Relaxed structures: Pm-3m TlBr(100) on I-4 Cu2ZnSnS4(001)

4 cells of TlBr(100) on 2 of Cu2ZnSnS4(001), with [010] along [110]; the film is strained by −3.5% and −3.5% in the plane and +2.7% along its normal. The learned potential PET-MAD placed the film on the substrate, for up to three pairs of terminations. DFT then relaxed up to 6 Å on each side of the interface, with the rest of the substrate held and the rest of the film rigid, and the same atoms of each slab alone.

The interface (20 Br, 20 Cu, 40 S, 10 Sn, 20 Tl and 10 Zn atoms), relaxed in r2SCAN+rVV10:
120
Lattice="5.3958 5.3958 0 -5.3958 5.3958 0 0 0 60.48" pbc="T T F"
Sn -2.011 4.812 6.614
Cu -0.123 2.827 7.533
S 1.45 4.235 7.732
S 3.944 6.588 7.733
S -4.053 4.078 7.834
S -1.204 6.821 7.815
Zn 2.673 2.724 8.904
Cu 0.039 0.102 9.005
Zn 2.616 7.963 8.989
Cu -0.026 5.345 9.066
S 4.023 4.155 10.35
S -1.45 4.073 10.42
S 1.371 6.588 10.439
S -3.949 6.685 10.404
Sn 0.007 2.693 11.746
Sn -0.009 8.102 11.73
Cu -2.689 5.389 11.788
Cu 2.738 5.356 11.782
S -3.968 4.091 13.18
S 1.427 4.091 13.18
S -1.427 6.701 13.18
S 3.968 6.701 13.18
Zn 0 0 14.48
Cu -2.698 2.698 14.48
Cu 2.698 2.698 14.48
Zn 0 5.396 14.48
S 1.305 1.427 15.78
S -1.305 3.968 15.78
S 1.305 6.823 15.78
S -1.305 9.364 15.78
Cu 0 2.698 17.172
Sn -2.698 5.396 17.172
Sn 2.698 5.396 17.172
Cu 0 8.094 17.172
S -1.27 1.393 18.564
S 1.27 4.003 18.564
S -1.27 6.789 18.564
S 1.27 9.399 18.564
Cu 0 0 19.864
Zn -2.698 2.698 19.864
Zn 2.698 2.698 19.864
Cu 0 5.396 19.864
S -1.393 4.125 21.164
S 4.003 4.125 21.164
S -4.003 6.666 21.164
S 1.393 6.666 21.164
Sn 0 2.698 22.557
Cu -2.698 5.396 22.557
Cu 2.698 5.396 22.557
Sn 0 8.094 22.557
S -3.968 4.091 23.949
S 1.427 4.091 23.949
S -1.427 6.701 23.949
S 3.968 6.701 23.949
Zn 0 0 25.249
Cu -2.698 2.698 25.249
Cu 2.698 2.698 25.249
Zn 0 5.396 25.249
S 1.305 1.427 26.549
S -1.305 3.968 26.549
S 1.305 6.823 26.549
S -1.305 9.364 26.549
Cu -0.015 2.684 27.927
Cu 0.015 8.113 27.949
Sn -2.715 5.378 27.984
Sn 2.706 5.405 27.96
S -1.243 1.387 29.331
S 1.249 4.003 29.277
S -1.259 6.804 29.314
S 1.268 9.364 29.388
Zn 2.711 2.745 30.644
Cu 0.034 5.434 30.635
Cu 0.032 0.037 30.736
Zn -2.636 2.663 30.766
S 1.243 1.52 31.929
S -1.199 4.017 31.924
S 4.043 4.087 31.93
S 1.308 6.737 31.964
Cu -2.672 5.471 32.385
Sn 2.023 4.725 33.373
Tl -1.015 7.143 33.957
Tl -0.883 1.922 34.053
Br 4.23 4.381 35.662
Br 1.6 6.996 35.704
Br 1.593 1.646 35.911
Br -1.109 4.367 35.919
Tl -3.84 4.308 37.65
Tl 1.586 4.34 37.775
Tl -1.123 7.033 37.937
Tl -1.119 1.637 37.953
Br 1.574 1.636 39.876
Br -1.124 4.334 39.876
Br 4.271 4.334 39.876
Br 1.573 7.032 39.876
Tl -1.124 1.636 41.906
Tl -3.822 4.334 41.906
Tl 1.573 4.334 41.906
Tl -1.124 7.032 41.906
Br 1.574 1.636 43.936
Br -1.124 4.334 43.936
Br 4.271 4.334 43.936
Br 1.573 7.032 43.936
Tl -1.124 1.636 45.966
Tl -3.822 4.334 45.966
Tl 1.573 4.334 45.966
Tl -1.124 7.032 45.966
Br 1.574 1.636 47.996
Br -1.124 4.334 47.996
Br 4.271 4.334 47.996
Br 1.573 7.032 47.996
Tl -3.824 4.331 49.834
Tl 1.572 4.331 49.834
Tl -1.124 1.634 50.28
Tl -1.124 7.03 50.28
Br 1.573 1.635 52.144
Br -1.132 4.338 52.138
Br 4.264 4.338 52.138
Br 1.573 7.031 52.144
Tl -3.825 4.33 53.763
Tl 1.57 4.33 53.763

The strained slab of Pm-3m TlBr(100) alone (20 Br and 20 Tl atoms), relaxed in r2SCAN+rVV10:
40
Lattice="5.3958 5.3958 0 -5.3958 5.3958 0 0 0 33.6" pbc="T T F"
Tl -1.121 1.613 7.015
Tl -1.128 7.011 7.013
Br 1.575 1.616 8.614
Br -1.123 4.314 8.607
Br 4.272 4.312 8.608
Br 1.574 7.011 8.601
Tl -3.819 4.307 10.466
Tl 1.576 4.319 10.466
Tl -1.117 1.614 10.886
Tl -1.125 7.011 10.886
Br 1.576 1.616 12.745
Br -1.122 4.314 12.745
Br 4.274 4.314 12.745
Br 1.576 7.012 12.745
Tl -1.122 1.616 14.775
Tl -3.82 4.314 14.775
Tl 1.576 4.314 14.775
Tl -1.122 7.012 14.775
Br 1.576 1.616 16.805
Br -1.122 4.314 16.805
Br 4.274 4.314 16.805
Br 1.576 7.012 16.805
Tl -1.122 1.616 18.835
Tl -3.82 4.314 18.835
Tl 1.576 4.314 18.835
Tl -1.122 7.012 18.835
Br 1.576 1.616 20.865
Br -1.122 4.314 20.865
Br 4.274 4.314 20.865
Br 1.576 7.012 20.865
Tl -3.822 4.31 22.703
Tl 1.574 4.31 22.703
Tl -1.122 1.614 23.149
Tl -1.122 7.01 23.149
Br 1.576 1.615 25.013
Br -1.13 4.318 25.007
Br 4.266 4.318 25.007
Br 1.576 7.011 25.013
Tl -3.823 4.31 26.632
Tl 1.572 4.31 26.632

The interface (20 Br, 20 Cu, 40 S, 10 Sn, 20 Tl and 10 Zn atoms), relaxed in r2SCAN+rVV10:
120
Lattice="5.3958 5.3958 0 -5.3958 5.3958 0 0 0 60.48" pbc="T T F"
Cu 2.668 2.717 6.799
Zn 0.033 10.752 6.971
S -1.291 3.991 7.359
S 1.276 6.786 7.354
S -1.312 9.31 7.75
S 1.306 1.464 7.754
Sn -2.445 5.202 8.946
Sn 2.458 5.595 8.936
Cu -0.228 2.874 8.971
Cu 0.237 7.917 8.968
S -1.304 1.371 10.342
S 1.247 4.002 10.34
S -1.238 6.794 10.346
S 1.303 9.428 10.338
Zn -2.701 2.701 11.649
Zn 2.698 2.699 11.62
Cu 5.391 5.397 11.632
Cu 0.001 5.392 11.663
S -1.393 4.125 12.939
S 4.003 4.125 12.939
S -4.003 6.666 12.939
S 1.393 6.666 12.939
Sn 0 2.698 14.331
Cu -2.698 5.396 14.331
Cu 2.698 5.396 14.331
Sn 0 8.094 14.331
S -3.968 4.091 15.724
S 1.427 4.091 15.724
S -1.427 6.701 15.724
S 3.968 6.701 15.724
Zn 0 0 17.024
Cu -2.698 2.698 17.024
Cu 2.698 2.698 17.024
Zn 0 5.396 17.024
S 1.305 1.427 18.323
S -1.305 3.968 18.323
S 1.305 6.823 18.323
S -1.305 9.364 18.323
Cu 0 2.698 19.716
Sn -2.698 5.396 19.716
Sn 2.698 5.396 19.716
Cu 0 8.094 19.716
S -1.27 1.393 21.108
S 1.27 4.003 21.108
S -1.27 6.789 21.108
S 1.27 9.399 21.108
Cu 0 0 22.408
Zn -2.698 2.698 22.408
Zn 2.698 2.698 22.408
Cu 0 5.396 22.408
S -1.393 4.125 23.708
S 4.003 4.125 23.708
S -4.003 6.666 23.708
S 1.393 6.666 23.708
Sn 0 2.698 25.1
Cu -2.698 5.396 25.1
Cu 2.698 5.396 25.1
Sn 0 8.094 25.1
S -3.968 4.091 26.493
S 1.427 4.091 26.493
S -1.427 6.701 26.493
S 3.968 6.701 26.493
Zn -5.385 5.388 27.805
Zn -0.013 5.399 27.784
Cu -2.693 8.094 27.797
Cu 2.686 8.088 27.79
S 1.346 1.4 29.105
S -1.32 3.968 29.081
S 1.234 6.881 29.089
S -1.264 9.321 29.107
Cu 0.013 2.713 30.422
Sn 2.626 5.362 30.353
Sn -2.621 5.424 30.544
Cu -0.031 8.06 30.644
S -1.269 1.313 31.721
S 1.348 3.946 31.803
S 1.284 9.453 31.976
S -1.345 6.814 32.076
Cu 0.038 5.348 32.915
Zn 2.734 8.031 32.905
Tl 1.175 1.542 33.833
Tl 3.755 4.252 33.827
Br 3.237 7.509 35.181
Br 0.609 4.756 35.254
Br -2.013 7.376 36.041
Br 0.66 10.105 36.038
Tl -1.896 4.587 37.533
Tl 0.753 7.293 37.594
Tl 0.682 1.996 37.864
Tl 3.345 4.691 37.858
Br 0.651 4.71 39.8
Br -2.047 7.408 39.8
Br 3.349 7.408 39.8
Br 0.651 10.106 39.8
Tl 0.651 2.012 41.83
Tl -2.047 4.71 41.83
Tl 3.349 4.71 41.83
Tl 0.651 7.408 41.83
Br 0.651 4.71 43.86
Br -2.047 7.408 43.86
Br 3.349 7.408 43.86
Br 0.651 10.106 43.86
Tl 0.651 2.012 45.89
Tl -2.047 4.71 45.89
Tl 3.349 4.71 45.89
Tl 0.651 7.408 45.89
Br 0.651 4.71 47.921
Br -2.047 7.408 47.921
Br 3.349 7.408 47.921
Br 0.651 10.106 47.921
Tl -2.049 4.706 49.758
Tl 3.347 4.706 49.758
Tl 0.651 2.01 50.204
Tl 0.651 7.406 50.204
Br 0.643 4.714 52.062
Br -2.047 7.407 52.068
Br 3.349 7.407 52.068
Br 0.643 10.109 52.062
Tl -2.05 4.706 53.687
Tl 3.346 4.705 53.687
